Relaxed structures from a DFT study of gaseous SbOCl; name: chlorooxoantimony

They can include metastable forms and fragments. An ion may have rearranged or come apart. Learned potentials proposed many of the starting structures.

The neutral form of SbOCl (1 Cl, 1 O and 1 Sb atoms, singlet), relaxed in ωB97X-D3(BJ):
3
pbc="F F F"
Sb 0.207 0.742 0.379
O -1.423 0.077 0.668
Cl 1.216 -0.819 -1.047

The cation of SbOCl (1 Cl, 1 O and 1 Sb atoms, charge +1, doublet), relaxed in ωB97X-D3(BJ):
3
pbc="F F F"
Sb 0.318 0.802 0.401
O -1.398 -0.019 0.575
Cl 1.08 -0.782 -0.975

The anion of SbOCl (1 Cl, 1 O and 1 Sb atoms, charge -1, doublet), relaxed in ωB97X-D3(BJ):
3
pbc="F F F"
Sb 0.278 0.778 0.376
O -1.431 0.229 0.768
Cl 1.153 -1.006 -1.144
